Relaxed structures: I4/mcm Ba3SiO5(001) on P63mc CdSe(11-20)

1 cell of Ba3SiO5(001) on 1 of CdSe(11-20), with [010] along [0001]; the film is strained by +3.4% and −2.8% in the plane and +0.1% along its normal. The learned potential PET-MAD placed the film on the substrate, for up to three pairs of terminations. DFT then relaxed up to 6 Å on each side of the interface, with the rest of the substrate held and the rest of the film rigid, and the same atoms of each slab alone.

The interface (24 Ba, 22 Cd, 40 O, 22 Se and 8 Si atoms), relaxed in r2SCAN+rVV10:
116
Lattice="7.0487 0 0 0 7.4971 0 0 0 60.48" pbc="T T F"
Se 0.739 2.359 7.004
Se 4.264 5.131 7.004
Cd 3.142 2.926 7.7
Cd 6.669 4.565 7.699
Cd 7.027 1.241 9.245
Cd 3.5 6.252 9.245
Se 4.348 1.275 9.34
Se 0.823 6.218 9.338
Se 0.837 2.482 11.453
Cd 3.493 2.511 11.52
Se 4.361 5.013 11.454
Cd 7.017 4.984 11.52
Se 4.394 1.25 13.64
Cd 7.047 1.25 13.64
Se 0.87 6.248 13.64
Cd 3.523 6.248 13.64
Se 0.87 2.499 15.804
Cd 3.523 2.499 15.804
Se 4.394 4.998 15.804
Cd 7.047 4.998 15.804
Se 4.394 1.25 17.968
Cd 7.047 1.25 17.968
Se 0.87 6.248 17.968
Cd 3.523 6.248 17.968
Se 0.87 2.499 20.133
Cd 3.523 2.499 20.133
Se 4.394 4.998 20.133
Cd 7.047 4.998 20.133
Se 4.394 1.25 22.297
Cd 7.047 1.25 22.297
Se 0.87 6.248 22.297
Cd 3.523 6.248 22.297
Cd 3.487 2.511 24.407
Se 0.835 2.515 24.482
Se 4.356 5.003 24.458
Cd 7.013 5.029 24.465
Se 4.377 1.228 26.58
Cd 3.365 6.265 26.571
Cd 0.022 1.318 26.71
Se 0.735 6.256 26.651
Cd 3.067 2.877 28.067
Cd 6.894 4.925 28.846
Se 4.226 5.069 28.75
Se 0.724 2.414 29
O 0.306 6.085 30.544
Ba 5.55 0.095 30.926
Ba 2.25 4.947 31.436
O 4.752 5.775 32.69
O 6.142 1.464 32.943
O 1.177 3.287 32.973
O 2.563 7.161 33.072
Si 0.09 2.426 33.822
Si 3.716 6.303 33.84
Ba 3.597 2.298 33.965
Ba 0.086 6.318 33.955
O 2.981 5.086 34.678
O 6.227 3.419 34.788
O 0.921 1.487 34.92
O 4.522 7.19 34.966
O 3.621 2.43 36.609
Ba 1.398 3.808 36.57
Ba 4.919 4.822 36.623
O 0.147 6.179 36.608
Ba 2.364 0.06 36.671
Ba 5.902 1.115 36.684
O 1.076 1.546 38.473
O 6.219 3.342 38.471
O 2.754 5.24 38.47
O 4.542 7.157 38.478
Si 0.124 2.446 39.46
Ba 3.65 2.442 39.455
Ba 0.125 6.193 39.466
Si 3.647 6.195 39.461
O 6.284 1.485 40.448
O 1.016 3.41 40.444
O 4.595 5.289 40.446
O 2.699 7.096 40.451
Ba 4.939 0.061 42.272
Ba 1.401 1.071 42.273
O 3.648 2.445 42.272
Ba 5.89 3.823 42.272
Ba 2.363 4.828 42.271
O 0.123 6.194 42.27
O 6.278 1.492 44.094
O 1.018 3.409 44.101
O 4.601 5.294 44.096
O 2.695 7.091 44.095
Si 0.123 2.447 45.084
Ba 3.65 2.445 45.089
Ba 0.126 6.191 45.079
Si 3.649 6.195 45.083
O 1.071 1.54 46.069
O 6.224 3.348 46.075
O 2.759 5.234 46.072
O 4.541 7.158 46.067
Ba 2.366 0.074 47.896
Ba 5.887 1.08 47.895
O 3.648 2.445 47.894
Ba 1.415 3.809 47.896
Ba 4.925 4.82 47.897
O 0.123 6.193 47.895
O 0.976 1.436 49.709
O 6.31 3.421 49.674
O 2.785 5.223 49.706
O 4.513 7.18 49.719
Ba 3.653 2.452 50.615
Ba 0.139 6.176 50.581
Si 0.12 2.448 50.692
Si 3.653 6.194 50.741
O 4.713 5.299 51.614
O 2.594 7.067 51.637
O 6.171 1.638 51.697
O 1.123 3.297 51.656
Ba 1.76 1.216 53.306
Ba 5.512 3.684 53.336
O 3.628 2.465 53.477

The strained slab of I4/mcm Ba3SiO5(001) alone (24 Ba, 40 O and 8 Si atoms), relaxed in r2SCAN+rVV10:
72
Lattice="7.0487 0 0 0 7.4971 0 0 0 35.84" pbc="T T F"
O 0.081 6.146 6.71
Ba 2.004 4.93 6.87
Ba 5.222 7.388 6.897
O 2.704 7.045 8.421
O 6.087 1.557 8.507
O 1.186 3.294 8.534
O 4.547 5.23 8.49
Si 0.11 2.414 9.403
Ba 3.646 2.44 9.547
Si 3.618 6.165 9.451
Ba 0.103 6.166 9.553
O 0.945 1.407 10.423
O 6.315 3.401 10.439
O 4.539 7.115 10.433
O 2.686 5.268 10.47
Ba 5.888 1.069 12.243
O 3.627 2.431 12.158
Ba 1.361 3.779 12.246
Ba 2.346 0.038 12.252
Ba 4.903 4.814 12.252
O 0.093 6.172 12.296
O 1.051 1.527 14.077
O 6.194 3.323 14.075
O 2.728 5.221 14.075
O 4.517 7.138 14.082
Si 0.099 2.427 15.064
Ba 3.625 2.423 15.06
Ba 0.1 6.174 15.07
Si 3.622 6.176 15.065
O 0.991 3.391 16.048
O 4.57 5.27 16.05
O 6.258 1.466 16.053
O 2.674 7.077 16.055
Ba 4.913 0.042 17.876
Ba 1.375 1.052 17.878
O 3.622 2.425 17.876
Ba 5.865 3.804 17.877
Ba 2.337 4.809 17.875
O 0.098 6.174 17.875
O 6.253 1.472 19.698
O 0.993 3.39 19.706
O 4.575 5.275 19.7
O 2.669 7.071 19.699
Si 0.098 2.427 20.689
Ba 3.624 2.426 20.694
Ba 0.1 6.172 20.683
Si 3.623 6.176 20.687
O 1.046 1.521 21.673
O 6.198 3.328 21.679
O 2.734 5.214 21.676
O 4.515 7.139 21.671
Ba 2.34 0.055 23.5
Ba 5.862 1.061 23.499
O 3.623 2.426 23.498
Ba 1.389 3.79 23.5
Ba 4.9 4.801 23.501
O 0.098 6.174 23.5
O 0.95 1.417 25.313
O 6.284 3.402 25.279
O 2.76 5.204 25.31
O 4.488 7.16 25.323
Ba 3.627 2.433 26.219
Ba 0.114 6.156 26.185
Si 0.095 2.429 26.296
Si 3.627 6.175 26.346
O 4.688 5.28 27.219
O 2.568 7.048 27.242
O 6.146 1.619 27.302
O 1.098 3.277 27.26
Ba 1.734 1.197 28.91
Ba 5.487 3.665 28.94
O 3.602 2.446 29.081
